Relaxed point defects in Y3Pd8Si8 (P4/mmm)

Each is one defect in a periodic cell, named by the atoms that it adds and removes. Nearby atoms may have rearranged, and its site needn't be the most stable one. Unless it was free, the lattice is the bulk crystal's, which may come from another functional.

One interstitial He atom (HePd8Si8Y3), relaxed in r2SCAN with the lattice free:
20
Lattice="5.78 0 0 0 5.78 0 0 0 10.0463" pbc="T T T"
Y 2.891 2.875 0.092
He 0.001 5.765 0.092
Si 0.001 2.875 1.258
Si 2.891 5.765 1.258
Pd 1.452 1.436 2.601
Pd 4.331 1.436 2.601
Pd 1.452 4.315 2.601
Pd 4.331 4.315 2.601
Si 2.891 2.875 3.953
Si 0.001 5.765 3.95
Y 0.001 2.875 5.115
Y 2.891 5.765 5.115
Si 2.891 2.875 6.277
Si 0.001 5.765 6.28
Pd 1.452 1.436 7.63
Pd 4.331 1.436 7.63
Pd 1.452 4.315 7.63
Pd 4.331 4.315 7.63
Si 0.001 2.875 8.972
Si 2.891 5.765 8.972
